Relaxed point defects in HfO2 (Pbcn)

Each is one defect in a periodic cell, named by the atoms that it adds and removes. Nearby atoms may have rearranged, and its site needn't be the most stable one. Unless it was free, the lattice is the bulk crystal's, which may come from another functional.

One interstitial O atom (Hf32O65, charge -1, atomic moments summing to 0.9 μB), loosely relaxed in r2SCAN:
97
Lattice="9.8072 -5.7415 0 9.8072 5.7415 0 0 -5.7415 10.4457" pbc="T T T"
O 8.415 -3.519 0.359
O 13.36 -3.501 0.411
O 3.772 -0.619 0.391
O 8.695 -0.627 0.398
O 13.603 -0.64 0.436
O 18.506 -0.622 0.445
O 13.333 2.239 0.441
O 8.475 2.25 0.471
Hf 9.768 -4.681 1.334
Hf 7.357 -1.878 1.287
Hf 12.249 -1.885 1.329
Hf 17.164 -1.861 1.339
Hf 2.446 -1.844 1.333
Hf 4.886 0.983 1.331
Hf 9.809 0.968 1.33
Hf 14.684 0.997 1.32
O 5.962 -0.657 2.149
O 6.223 -3.489 2.217
O 11.216 -3.548 2.196
O 1.073 -0.621 2.208
O 10.907 -0.639 2.235
O 15.789 -0.636 2.201
O 6.247 2.223 2.211
O 11.13 2.243 2.199
O 8.695 -2.415 2.795
O 8.663 -5.138 3.038
O 13.361 -2.274 3.039
O 8.657 0.557 3.036
O 13.622 -5.166 3.059
O 3.542 -2.259 3.052
O 18.245 -2.265 3.064
O 13.6 0.621 3.05
Hf 9.786 -6.749 3.924
Hf 7.338 -3.869 3.909
Hf 12.276 -3.914 3.929
Hf 9.738 -1.071 3.944
Hf 14.705 -1.029 3.937
Hf 7.334 1.839 3.932
Hf 12.208 1.838 3.919
Hf 4.98 -1.092 3.96
O 6.998 -1.793 4.315
O 6.064 -5.215 4.795
O 10.883 -5.11 4.816
O 11.152 -2.255 4.817
O 16.042 -2.285 4.81
O 1.318 -2.247 4.807
O 5.971 0.613 4.833
O 10.853 0.604 4.793
O 5.555 -2.691 5.324
O 13.572 -6.371 5.639
O 18.235 -3.528 5.648
O 13.621 -0.623 5.642
O 8.713 -6.391 5.66
O 3.343 -3.612 5.71
O 8.399 -3.549 5.658
O 13.344 -3.496 5.654
O 8.781 -0.675 5.749
Hf 7.326 -7.6 6.52
Hf 12.229 -7.623 6.529
Hf 14.667 -4.754 6.544
Hf 9.801 -4.736 6.546
Hf 4.947 -4.626 6.459
Hf 7.272 -1.92 6.5
Hf 12.256 -1.838 6.531
Hf 9.796 0.992 6.539
O 10.893 -6.367 7.425
O 6 -6.343 7.393
O 11.15 -3.492 7.427
O 16.026 -3.497 7.403
O 5.989 -0.63 7.438
O 1.293 -3.474 7.477
O 6.279 -3.533 7.549
O 10.943 -0.6 7.472
O 8.422 -7.971 8.241
O 13.343 -7.975 8.249
O 3.834 -5.067 8.224
O 8.437 -2.222 8.248
O 8.724 -5.108 8.273
O 13.592 -5.111 8.278
O 18.506 -5.101 8.27
O 13.349 -2.224 8.257
Hf 9.802 -6.771 9.135
Hf 4.903 -6.697 9.106
Hf 2.445 -3.897 9.141
Hf 17.121 -3.879 9.114
Hf 14.702 -6.766 9.159
Hf 7.387 -3.877 9.195
Hf 12.243 -3.853 9.155
Hf 9.782 -0.993 9.156
O 6.247 -7.964 10.016
O 10.899 -5.113 10.046
O 15.777 -5.104 10.04
O 11.155 -2.224 10.047
O 11.152 -7.982 10.057
O 1.072 -5.09 10.065
O 6.005 -5.107 10.057
O 6.266 -2.227 10.069

One interstitial O atom (Hf32O65, charge -3, atomic moments summing to 0.8 μB), loosely relaxed in r2SCAN:
97
Lattice="9.8072 -5.7415 0 9.8072 5.7415 0 0 -5.7415 10.4457" pbc="T T T"
O 8.381 -3.523 0.28
O 13.367 -3.493 0.421
O 3.759 -0.603 0.386
O 8.689 -0.639 0.391
O 13.574 -0.623 0.47
O 18.486 -0.587 0.472
O 8.468 2.243 0.477
O 13.331 2.255 0.456
Hf 7.347 -1.909 1.263
Hf 17.166 -1.852 1.335
Hf 9.817 0.949 1.332
Hf 14.662 1.007 1.339
Hf 9.691 -4.58 1.416
Hf 12.23 -1.888 1.361
Hf 2.466 -1.818 1.393
Hf 4.89 0.967 1.357
O 5.972 -0.673 2.114
O 11.275 -3.583 2.194
O 6.218 -3.486 2.211
O 10.844 -0.687 2.238
O 1.066 -0.607 2.229
O 15.772 -0.644 2.187
O 6.252 2.231 2.2
O 11.13 2.233 2.199
O 8.82 -2.664 2.619
O 8.651 0.54 3.018
O 8.619 -5.203 3.071
O 13.632 -5.174 3.066
O 3.554 -2.272 3.082
O 13.357 -2.275 3.061
O 18.261 -2.275 3.05
O 13.6 0.617 3.076
Hf 9.779 -6.743 3.922
Hf 12.302 -3.934 3.935
Hf 7.319 -3.802 3.946
Hf 14.719 -1.035 3.937
Hf 12.197 1.838 3.933
Hf 7.352 1.852 3.917
Hf 9.539 -1.148 3.952
Hf 5.182 -1.165 4.051
O 7.325 -1.665 4.163
O 6.125 -5.308 4.797
O 10.899 -5.124 4.827
O 1.3 -2.263 4.821
O 11.096 -2.26 4.814
O 16.053 -2.291 4.793
O 10.817 0.584 4.77
O 5.959 0.699 4.765
O 5.669 -2.928 5.159
O 18.243 -3.519 5.645
O 13.619 -0.634 5.634
O 8.73 -6.397 5.681
O 13.61 -6.445 5.661
O 3.299 -3.639 5.738
O 8.451 -3.535 5.654
O 13.331 -3.526 5.679
O 8.791 -0.657 5.827
Hf 4.974 -4.6 6.397
Hf 7.199 -1.896 6.388
Hf 7.313 -7.589 6.507
Hf 12.226 -7.644 6.536
Hf 14.687 -4.841 6.521
Hf 9.812 -4.734 6.55
Hf 12.226 -1.839 6.503
Hf 9.811 0.99 6.524
O 10.897 -6.368 7.432
O 6 -6.328 7.385
O 11.143 -3.482 7.438
O 16.009 -3.495 7.362
O 15.801 -6.339 7.535
O 1.276 -3.463 7.51
O 6.26 -3.5 7.528
O 10.964 -0.583 7.497
O 8.399 -7.954 8.23
O 3.834 -5.033 8.219
O 13.321 -7.96 8.275
O 8.722 -5.092 8.276
O 13.583 -5.081 8.296
O 18.509 -5.074 8.27
O 8.42 -2.18 8.296
O 13.33 -2.187 8.259
Hf 9.791 -6.774 9.128
Hf 4.891 -6.648 9.09
Hf 17.083 -3.895 9.069
Hf 14.675 -6.75 9.183
Hf 2.433 -3.904 9.172
Hf 7.388 -3.82 9.168
Hf 12.241 -3.806 9.166
Hf 9.771 -0.952 9.185
O 6.232 -7.947 9.997
O 5.999 -5.076 10.044
O 10.896 -5.098 10.041
O 11.141 -7.964 10.077
O 15.752 -5.079 10.066
O 1.036 -5.039 10.11
O 6.251 -2.209 10.084
O 11.155 -2.19 10.076

One interstitial Hf atom (Hf33O64, charge +4), loosely relaxed in r2SCAN:
97
Lattice="9.8072 -5.7415 0 9.8072 5.7415 0 0 -5.7415 10.4457" pbc="T T T"
O 8.685 -0.544 0.305
O 13.347 -3.462 0.387
O 3.846 -0.621 0.398
O 13.59 -0.601 0.426
O 18.477 -0.556 0.396
O 8.476 -3.452 0.468
O 8.5 2.333 0.47
O 13.376 2.287 0.456
Hf 7.366 -1.76 1.247
Hf 9.819 -4.713 1.342
Hf 12.257 -1.853 1.303
Hf 2.451 -1.794 1.304
Hf 4.889 1.029 1.264
Hf 9.841 1.01 1.281
Hf 14.675 1.01 1.326
Hf 17.149 -1.759 1.361
O 6.209 -3.409 2.135
O 6.233 2.289 2.136
O 11.168 -3.462 2.218
O 1.057 -0.62 2.208
O 6.041 -0.554 2.208
O 10.927 -0.6 2.181
O 11.139 2.287 2.151
O 15.832 -0.543 2.3
O 13.622 -5.11 2.988
O 18.218 -2.255 3.039
O 3.522 -2.219 3.016
O 8.458 -2.224 2.994
O 8.718 0.576 2.973
O 8.682 -5.105 3.055
O 13.36 -2.206 3.05
O 13.631 0.649 3.077
Hf 7.325 -3.748 3.732
Hf 7.308 1.765 3.783
Hf 12.193 1.882 3.826
Hf 9.77 -6.776 3.886
Hf 12.315 -3.86 3.887
Hf 4.902 -1.012 3.887
Hf 9.863 -1.025 3.907
Hf 14.708 -1.013 3.945
O 10.966 -5.159 4.769
O 1.273 -2.26 4.806
O 16.042 -2.301 4.807
O 6.283 -2.234 4.81
O 5.993 0.604 4.824
O 10.942 0.576 4.794
O 11.114 -2.335 4.906
O 6.044 -5.02 4.953
O 18.274 -3.677 5.537
O 3.467 -3.393 5.533
O 13.579 -6.367 5.603
O 13.36 -3.487 5.648
O 8.751 -0.7 5.625
O 8.628 -6.472 5.692
O 8.439 -3.65 5.665
O 13.613 -0.541 5.665
Hf 12.204 -7.582 6.488
Hf 7.356 -5.188 6.526
Hf 14.643 -4.811 6.52
Hf 10.177 -4.593 6.479
Hf 17.161 -2.388 6.527
Hf 7.354 -1.788 6.527
Hf 9.873 0.931 6.534
Hf 4.532 -4.594 6.57
Hf 12.312 -1.842 6.565
O 6.082 -6.471 7.359
O 10.903 -6.281 7.386
O 6.27 -3.65 7.385
O 1.347 -3.486 7.403
O 5.957 -0.699 7.427
O 10.939 -0.624 7.447
O 16.047 -3.677 7.515
O 11.239 -3.393 7.52
O 13.402 -8.075 8.146
O 8.667 -5.02 8.1
O 8.474 -8.041 8.244
O 18.522 -5.139 8.228
O 13.437 -2.26 8.246
O 8.427 -2.235 8.241
O 3.745 -5.16 8.282
O 13.571 -5.168 8.258
Hf 9.808 -6.755 9.105
Hf 14.653 -6.767 9.145
Hf 4.939 -6.777 9.165
Hf 2.394 -3.861 9.162
Hf 12.323 -3.86 9.225
Hf 9.809 -1.013 9.162
Hf 17.207 -3.976 9.266
Hf 7.385 -3.749 9.319
O 6.299 -7.997 10.014
O 11.158 -7.947 10
O 6.026 -5.104 9.995
O 10.886 -5.093 9.977
O 11.188 -2.219 10.037
O 15.798 -5.164 10.08
O 1.087 -5.109 10.063
O 6.254 -2.224 10.057

O in place of one Hf atom (Hf31O65, charge +2, atomic moments summing to 1.7 μB), loosely relaxed in r2SCAN:
96
Lattice="9.8072 -5.7415 0 9.8072 5.7415 0 0 -5.7415 10.4457" pbc="T T T"
O 18.409 -0.78 0.329
O 3.861 -0.658 0.43
O 8.735 -0.688 0.415
O 13.647 -0.61 0.403
O 8.442 2.226 0.393
O 13.379 2.227 0.382
O 13.29 -3.509 0.481
O 8.452 -3.715 0.711
Hf 2.446 -1.864 1.294
Hf 12.273 -1.797 1.291
Hf 4.874 1.001 1.298
Hf 9.81 1.009 1.301
Hf 14.714 1.034 1.299
O 9.059 -4.71 1.382
Hf 17.066 -1.959 1.355
Hf 7.305 -1.75 1.387
O 6.222 -3.425 2.209
O 1.2 -0.682 2.236
O 5.993 -0.574 2.248
O 10.904 -0.627 2.225
O 15.838 -0.599 2.211
O 6.233 2.22 2.24
O 11.165 2.213 2.207
O 11.098 -3.342 2.259
O 8.632 -4.927 2.668
O 13.593 -5.109 3.025
O 3.562 -2.265 3.026
O 13.381 -2.227 3.011
O 18.253 -2.208 3.026
O 8.703 0.639 3.022
O 13.619 0.614 3.011
O 8.417 -2.19 3.058
Hf 9.933 -6.79 3.832
Hf 12.274 -3.865 3.931
Hf 4.835 -0.983 3.924
Hf 14.711 -1.005 3.922
Hf 12.279 1.84 3.914
Hf 7.232 -3.74 3.972
Hf 9.808 -0.977 3.952
Hf 7.367 1.867 3.962
O 10.859 -5.087 4.74
O 5.998 -5.091 4.812
O 1.36 -2.258 4.803
O 6.222 -2.213 4.828
O 11.161 -2.235 4.8
O 16.083 -2.223 4.829
O 5.999 0.636 4.818
O 10.906 0.634 4.844
O 8.691 -6.302 5.517
O 13.581 -6.328 5.629
O 3.559 -3.49 5.639
O 8.443 -3.46 5.609
O 13.351 -3.471 5.63
O 13.616 -0.618 5.644
O 18.271 -3.475 5.667
O 8.721 -0.607 5.678
Hf 12.258 -7.6 6.522
Hf 7.412 -7.529 6.491
Hf 4.897 -4.733 6.547
Hf 9.795 -4.722 6.487
Hf 14.69 -4.727 6.511
Hf 12.275 -1.864 6.532
Hf 7.357 -1.834 6.558
Hf 9.812 1.039 6.566
O 6.031 -6.363 7.434
O 10.892 -6.36 7.371
O 1.379 -3.472 7.418
O 6.254 -3.484 7.411
O 11.155 -3.49 7.403
O 16.048 -3.477 7.401
O 6.028 -0.577 7.427
O 10.927 -0.608 7.48
O 13.396 -7.959 8.226
O 8.693 -5.14 8.207
O 13.623 -5.111 8.236
O 8.445 -2.287 8.227
O 13.363 -2.235 8.248
O 8.472 -8.018 8.26
O 3.864 -5.102 8.293
O 18.513 -5.135 8.27
Hf 17.105 -3.894 9.005
Hf 9.83 -6.74 9.113
Hf 14.74 -6.721 9.135
Hf 7.336 -3.915 9.115
Hf 12.258 -3.894 9.134
Hf 2.523 -3.791 9.119
Hf 9.798 -1.098 9.143
Hf 4.941 -6.778 9.151
O 1.271 -5.286 9.749
O 11.182 -7.973 10.011
O 10.913 -5.142 10.035
O 15.838 -5.098 10.034
O 6.214 -2.29 10.031
O 11.139 -2.317 10.041
O 6.369 -8.018 10.062
O 6.03 -5.151 10.072

O in place of one Hf atom (Hf31O65, charge -2), loosely relaxed in r2SCAN:
96
Lattice="9.8072 -5.7415 0 9.8072 5.7415 0 0 -5.7415 10.4457" pbc="T T T"
O 8.462 -3.177 0.125
O 18.356 -0.676 0.322
O 13.6 -0.655 0.42
O 3.823 -0.643 0.402
O 8.663 -0.531 0.416
O 8.435 2.236 0.417
O 13.35 2.185 0.402
O 13.302 -3.535 0.482
Hf 7.4 -1.914 1.227
Hf 2.454 -1.868 1.286
Hf 12.257 -1.87 1.269
Hf 17.162 -1.852 1.275
Hf 4.915 0.972 1.302
Hf 9.816 1.03 1.28
Hf 14.726 1.008 1.293
O 9.768 -4.245 2.011
O 6.325 -3.555 2.166
O 5.984 -0.649 2.178
O 10.9 -0.639 2.16
O 15.784 -0.644 2.189
O 6.249 2.209 2.191
O 11.184 2.208 2.207
O 1.298 -0.749 2.354
O 10.936 -3.448 2.47
O 3.621 -2.301 3.006
O 13.279 -2.28 3.025
O 8.386 -2.161 3.047
O 18.259 -2.185 3.012
O 13.604 0.6 3.008
O 8.749 0.657 3.018
O 13.632 -5.117 3.052
O 9.04 -4.849 3.131
Hf 9.914 -6.774 3.857
Hf 7.349 -3.788 3.946
Hf 4.915 -1.017 3.894
Hf 9.839 -1.034 3.889
Hf 14.67 -1.03 3.891
Hf 7.37 1.853 3.885
Hf 12.277 1.86 3.914
Hf 12.275 -3.959 4.012
O 16.04 -2.255 4.748
O 6.008 -5.112 4.761
O 1.361 -2.285 4.83
O 6.272 -2.254 4.82
O 11.165 -2.261 4.845
O 6.023 0.62 4.799
O 10.926 0.606 4.782
O 10.992 -5.193 4.926
O 8.675 -6.321 5.549
O 13.617 -6.382 5.623
O 3.564 -3.497 5.634
O 18.266 -3.498 5.594
O 8.704 -0.628 5.586
O 13.606 -0.636 5.621
O 8.473 -3.493 5.659
O 13.378 -3.503 5.653
Hf 7.344 -7.589 6.447
Hf 4.917 -4.729 6.509
Hf 14.735 -4.745 6.525
Hf 9.818 0.991 6.515
Hf 12.249 -7.602 6.552
Hf 9.786 -4.786 6.566
Hf 7.42 -1.848 6.572
Hf 12.226 -1.849 6.552
O 10.845 -0.666 7.346
O 5.995 -6.373 7.375
O 1.363 -3.514 7.404
O 6.272 -3.505 7.396
O 11.164 -3.541 7.404
O 16.047 -3.478 7.365
O 6.015 -0.629 7.417
O 10.853 -6.43 7.463
O 8.435 -7.974 8.109
O 13.376 -7.958 8.231
O 3.823 -5.089 8.208
O 13.607 -5.113 8.231
O 18.488 -5.119 8.186
O 8.46 -2.26 8.249
O 8.683 -5.156 8.264
O 13.316 -2.232 8.269
Hf 4.884 -6.736 9.11
Hf 14.715 -6.743 9.126
Hf 7.364 -3.865 9.132
Hf 12.227 -3.898 9.141
Hf 17.181 -3.858 9.121
Hf 9.722 -6.86 9.197
Hf 2.428 -3.913 9.162
Hf 9.804 -0.898 9.276
O 1.259 -5.251 9.849
O 6.16 -7.982 10.004
O 11.181 -7.993 10.029
O 10.895 -5.164 10.012
O 5.984 -5.1 10.006
O 15.788 -5.103 10.016
O 6.203 -2.274 10.018
O 11.117 -2.314 10.061

O in place of one Hf atom (Hf31O65, charge -4), loosely relaxed in r2SCAN:
96
Lattice="9.8072 -5.7415 0 9.8072 5.7415 0 0 -5.7415 10.4457" pbc="T T T"
O 8.895 -3.163 0.021
O 18.393 -0.74 0.285
O 13.384 -3.521 0.432
O 3.869 -0.66 0.426
O 13.619 -0.647 0.437
O 8.686 -0.549 0.439
O 8.443 2.231 0.438
O 13.361 2.218 0.413
O 7.885 -3.891 0.832
Hf 7.404 -1.925 1.289
Hf 2.436 -1.824 1.306
Hf 17.192 -1.827 1.321
Hf 4.937 0.992 1.302
Hf 9.808 1.029 1.316
Hf 14.696 0.997 1.313
Hf 12.222 -1.95 1.366
O 6.048 -0.647 2.185
O 10.917 -0.595 2.185
O 15.801 -0.615 2.204
O 6.272 2.212 2.199
O 11.186 2.23 2.187
O 6.083 -3.431 2.321
O 11.222 -3.35 2.33
O 1.246 -0.7 2.319
O 13.665 -5.12 3.025
O 18.302 -2.298 3.01
O 3.56 -2.244 3.033
O 8.437 -2.229 3.045
O 8.731 0.612 3.038
O 13.595 0.627 3.048
O 13.437 -2.238 3.061
O 8.525 -5.255 3.271
Hf 9.803 -6.645 3.812
Hf 7.357 -3.882 3.902
Hf 12.242 -3.904 3.871
Hf 9.852 -1.058 3.888
Hf 4.937 -1.038 3.897
Hf 14.721 -0.984 3.935
Hf 7.381 1.852 3.902
Hf 12.246 1.906 3.92
O 5.985 -5.094 4.841
O 1.347 -2.257 4.834
O 11.18 -2.25 4.844
O 16.089 -2.241 4.78
O 6.017 0.626 4.807
O 10.918 0.615 4.777
O 10.928 -5.116 4.866
O 6.249 -2.214 4.878
O 13.623 -6.384 5.618
O 18.254 -3.55 5.636
O 3.554 -3.504 5.64
O 8.722 -0.65 5.593
O 8.763 -6.427 5.735
O 8.453 -3.513 5.662
O 13.386 -3.51 5.657
O 13.619 -0.638 5.666
Hf 7.375 -7.63 6.514
Hf 12.238 -7.592 6.523
Hf 9.789 -4.771 6.543
Hf 14.723 -4.754 6.534
Hf 4.909 -4.712 6.543
Hf 12.267 -1.898 6.544
Hf 9.842 0.971 6.517
Hf 7.399 -1.858 6.557
O 10.876 -0.684 7.329
O 6.01 -6.387 7.4
O 1.367 -3.516 7.401
O 6.273 -3.507 7.431
O 11.177 -3.54 7.427
O 16.078 -3.533 7.442
O 6.012 -0.643 7.431
O 10.911 -6.384 7.478
O 8.471 -7.972 8.181
O 13.399 -7.976 8.196
O 13.588 -5.125 8.229
O 18.511 -5.123 8.203
O 8.479 -2.259 8.244
O 3.842 -5.103 8.254
O 8.714 -5.121 8.291
O 13.358 -2.239 8.285
Hf 4.923 -6.736 9.13
Hf 9.781 -6.783 9.188
Hf 14.695 -6.753 9.167
Hf 2.445 -3.878 9.167
Hf 12.25 -3.895 9.158
Hf 17.222 -3.891 9.186
Hf 7.388 -3.835 9.151
Hf 9.845 -0.916 9.248
O 1.289 -5.249 9.828
O 6.299 -7.95 9.994
O 11.25 -7.924 9.989
O 6.017 -5.102 10.011
O 10.894 -5.115 10.04
O 15.729 -5.096 9.987
O 6.232 -2.258 10.05
O 11.147 -2.296 10.054

O in place of one Hf atom (Hf31O65, charge -6), loosely relaxed in r2SCAN:
96
Lattice="9.8072 -5.7415 0 9.8072 5.7415 0 0 -5.7415 10.4457" pbc="T T T"
O 18.403 -0.675 0.281
O 13.436 -3.489 0.411
O 3.849 -0.646 0.431
O 13.431 2.231 0.401
O 13.687 -0.611 0.465
O 8.607 -0.456 0.488
O 8.476 2.28 0.454
O 7.117 -4.032 0.934
Hf 7.418 -2.047 1.276
Hf 2.424 -1.831 1.303
Hf 17.214 -1.795 1.305
Hf 4.956 0.988 1.319
Hf 9.806 1.014 1.299
Hf 14.954 1.115 1.257
Hf 12.286 -1.921 1.366
O 6.11 -0.569 2.144
O 10.933 -0.61 2.193
O 15.844 -0.563 2.2
O 11.194 2.216 2.168
O 6.278 2.254 2.166
O 11.308 -3.377 2.297
O 1.201 -0.71 2.289
O 5.888 -3.081 2.676
O 18.295 -2.269 3.004
O 3.464 -2.202 3.046
O 3.877 0.587 3.018
O 13.667 0.685 3.026
O 8.472 -2.24 3.058
O 13.471 -2.234 3.074
O 8.762 0.632 3.06
O 8.55 -5.202 3.293
Hf 9.791 -6.637 3.819
Hf 5.05 -1.201 3.796
Hf 12.272 -3.943 3.866
Hf 9.863 -1.036 3.903
Hf 14.715 -0.925 3.911
Hf 7.359 1.84 3.874
Hf 12.263 1.892 3.891
Hf 7.381 -3.838 3.975
O 16.07 -2.245 4.726
O 1.33 -2.272 4.828
O 11.194 -2.258 4.82
O 6.039 0.582 4.761
O 10.929 0.616 4.789
O 6.013 -5.095 4.871
O 10.949 -5.141 4.887
O 6.303 -2.216 5.011
O 13.664 -6.453 5.552
O 18.242 -3.575 5.592
O 3.563 -3.518 5.612
O 8.746 -0.662 5.618
O 8.73 -6.446 5.715
O 8.483 -3.543 5.717
O 13.392 -3.546 5.656
O 13.613 -0.643 5.656
Hf 7.314 -7.663 6.493
Hf 12.244 -7.574 6.496
Hf 14.744 -4.83 6.497
Hf 12.265 -1.934 6.536
Hf 9.827 0.996 6.53
Hf 9.801 -4.871 6.61
Hf 4.919 -4.689 6.555
Hf 7.451 -1.859 6.63
O 10.879 -0.701 7.325
O 5.976 -6.392 7.378
O 11.184 -3.58 7.438
O 16.062 -3.566 7.394
O 1.379 -3.532 7.4
O 6.011 -0.688 7.419
O 10.87 -6.467 7.488
O 6.306 -3.533 7.473
O 8.46 -8.027 8.06
O 13.418 -8.012 8.144
O 13.518 -5.19 8.156
O 3.829 -5.091 8.236
O 18.524 -5.118 8.225
O 8.689 -5.188 8.33
O 8.525 -2.29 8.303
O 13.342 -2.253 8.279
Hf 4.883 -6.722 9.12
Hf 14.682 -6.777 9.177
Hf 7.409 -3.875 9.191
Hf 12.273 -3.946 9.182
Hf 2.463 -3.847 9.167
Hf 9.67 -6.955 9.31
Hf 17.25 -3.847 9.286
Hf 9.867 -0.9 9.252
O 1.313 -5.234 9.828
O 15.641 -5.106 9.768
O 6.269 -7.872 9.923
O 11.354 -7.892 9.993
O 5.983 -5.074 9.992
O 11.156 -2.31 10.044
O 6.262 -2.242 10.049
O 10.898 -5.148 10.053
O 8.85 -8.545 10.366

O in place of one Hf atom (Hf31O65, charge +1, atomic moments summing to 2.5 μB), loosely relaxed in r2SCAN:
96
Lattice="9.8072 -5.7415 0 9.8072 5.7415 0 0 -5.7415 10.4457" pbc="T T T"
O 18.362 -0.781 0.278
O 3.86 -0.657 0.432
O 8.741 -0.694 0.417
O 13.636 -0.615 0.399
O 8.422 2.172 0.398
O 13.378 2.223 0.384
O 13.283 -3.519 0.475
O 8.417 -3.656 0.713
Hf 2.447 -1.861 1.293
Hf 17.13 -1.901 1.296
Hf 12.278 -1.807 1.293
Hf 4.896 1.021 1.3
Hf 9.806 1.007 1.295
Hf 14.718 1.028 1.305
O 9.144 -4.552 1.444
Hf 7.309 -1.753 1.382
O 6.193 -3.41 2.219
O 1.22 -0.669 2.244
O 5.994 -0.568 2.244
O 10.909 -0.635 2.221
O 15.827 -0.602 2.197
O 6.239 2.229 2.231
O 11.165 2.213 2.204
O 11.108 -3.321 2.301
O 8.621 -4.904 2.688
O 13.602 -5.101 3.025
O 3.562 -2.26 3.03
O 13.389 -2.233 3.014
O 18.26 -2.195 3.016
O 8.713 0.642 3.024
O 13.613 0.612 3.012
O 8.404 -2.175 3.065
Hf 9.928 -6.763 3.821
Hf 4.846 -0.983 3.921
Hf 9.808 -0.981 3.947
Hf 14.725 -1.01 3.908
Hf 12.274 1.845 3.909
Hf 7.365 1.883 3.933
Hf 12.291 -3.871 3.953
Hf 7.236 -3.745 3.957
O 5.998 -5.093 4.802
O 10.87 -5.085 4.76
O 1.355 -2.245 4.792
O 6.222 -2.213 4.831
O 11.168 -2.232 4.803
O 16.087 -2.223 4.836
O 6.003 0.646 4.816
O 10.905 0.636 4.836
O 8.693 -6.311 5.531
O 13.584 -6.325 5.624
O 3.555 -3.494 5.637
O 8.443 -3.47 5.601
O 13.363 -3.471 5.643
O 13.619 -0.627 5.639
O 18.271 -3.484 5.662
O 8.723 -0.62 5.672
Hf 7.421 -7.552 6.504
Hf 12.255 -7.597 6.512
Hf 4.896 -4.744 6.536
Hf 9.788 -4.724 6.497
Hf 14.709 -4.728 6.522
Hf 12.264 -1.852 6.544
Hf 7.365 -1.847 6.56
Hf 9.811 1.023 6.569
O 6.029 -6.378 7.43
O 10.892 -6.366 7.376
O 1.374 -3.469 7.409
O 6.253 -3.5 7.399
O 11.161 -3.5 7.399
O 16.064 -3.492 7.429
O 6.022 -0.595 7.423
O 10.919 -0.606 7.468
O 13.387 -7.96 8.219
O 8.69 -5.158 8.211
O 13.619 -5.11 8.233
O 8.453 -2.319 8.209
O 8.479 -8.03 8.272
O 3.867 -5.103 8.284
O 18.492 -5.142 8.251
O 13.357 -2.232 8.254
Hf 9.832 -6.748 9.12
Hf 14.734 -6.732 9.134
Hf 7.334 -3.918 9.119
Hf 12.255 -3.889 9.137
Hf 17.125 -3.911 9.052
Hf 2.518 -3.804 9.112
Hf 4.94 -6.778 9.157
Hf 9.735 -1.091 9.215
O 1.265 -5.3 9.693
O 11.182 -7.985 10.016
O 10.917 -5.149 10.031
O 15.816 -5.106 10.028
O 6.191 -2.314 10.018
O 6.36 -8.015 10.064
O 6.026 -5.162 10.066
O 11.13 -2.325 10.056

O in place of one Hf atom (Hf31O65, charge -1, atomic moments summing to 0.9 μB), loosely relaxed in r2SCAN:
96
Lattice="9.8072 -5.7415 0 9.8072 5.7415 0 0 -5.7415 10.4457" pbc="T T T"
O 8.438 -3.255 0.257
O 18.369 -0.668 0.339
O 3.82 -0.637 0.409
O 13.622 -0.615 0.389
O 8.68 -0.544 0.39
O 8.441 2.232 0.424
O 13.365 2.207 0.394
O 13.285 -3.515 0.5
Hf 7.391 -1.874 1.239
Hf 12.307 -1.793 1.215
Hf 2.45 -1.872 1.283
Hf 17.166 -1.851 1.279
Hf 4.913 0.982 1.298
Hf 9.816 1.018 1.277
Hf 14.74 1.029 1.289
O 9.783 -4.4 1.951
O 6.293 -3.513 2.184
O 10.882 -0.698 2.163
O 5.981 -0.627 2.195
O 15.789 -0.634 2.188
O 6.233 2.224 2.203
O 11.184 2.194 2.213
O 1.259 -0.761 2.339
O 10.767 -3.586 2.385
O 13.605 -5.112 3.042
O 8.983 -4.887 3.001
O 3.608 -2.297 3.016
O 13.243 -2.29 3.002
O 8.404 -2.182 3.044
O 18.259 -2.194 3.018
O 13.597 0.583 2.987
O 8.736 0.65 3.012
Hf 9.928 -6.83 3.889
Hf 4.893 -1 3.898
Hf 9.814 -0.997 3.911
Hf 14.671 -1.033 3.884
Hf 12.293 1.842 3.914
Hf 7.36 1.863 3.891
Hf 12.313 -3.932 4.05
Hf 7.29 -3.751 3.961
O 5.995 -5.112 4.755
O 1.367 -2.309 4.845
O 11.159 -2.275 4.797
O 16.035 -2.252 4.773
O 6.257 -2.248 4.819
O 6.016 0.627 4.799
O 10.924 0.606 4.792
O 10.956 -5.173 4.858
O 8.68 -6.329 5.547
O 13.608 -6.363 5.624
O 3.575 -3.498 5.636
O 8.474 -3.486 5.632
O 13.382 -3.507 5.647
O 18.272 -3.488 5.6
O 8.692 -0.612 5.604
O 13.598 -0.638 5.609
Hf 7.356 -7.598 6.473
Hf 9.79 -4.778 6.538
Hf 4.916 -4.744 6.522
Hf 14.763 -4.74 6.541
Hf 12.208 -1.834 6.545
Hf 9.817 1.004 6.529
Hf 12.281 -7.613 6.567
Hf 7.432 -1.855 6.585
O 6.001 -6.373 7.384
O 10.878 -6.408 7.429
O 1.367 -3.506 7.421
O 6.276 -3.505 7.396
O 11.171 -3.535 7.386
O 16.067 -3.479 7.393
O 10.85 -0.652 7.351
O 6.027 -0.624 7.405
O 8.454 -7.973 8.163
O 13.392 -7.96 8.243
O 3.82 -5.097 8.22
O 8.698 -5.139 8.244
O 13.623 -5.109 8.23
O 18.504 -5.107 8.211
O 13.318 -2.226 8.245
O 8.463 -2.259 8.255
Hf 4.886 -6.74 9.118
Hf 14.744 -6.739 9.11
Hf 7.367 -3.871 9.137
Hf 12.242 -3.884 9.13
Hf 9.766 -6.809 9.164
Hf 2.427 -3.921 9.174
Hf 17.205 -3.861 9.164
Hf 9.809 -0.895 9.289
O 1.251 -5.243 9.891
O 6.189 -7.971 10.01
O 11.182 -7.987 10.024
O 10.926 -5.159 10.023
O 5.986 -5.102 10.012
O 15.805 -5.103 10.021
O 6.211 -2.276 10.02
O 11.123 -2.312 10.055
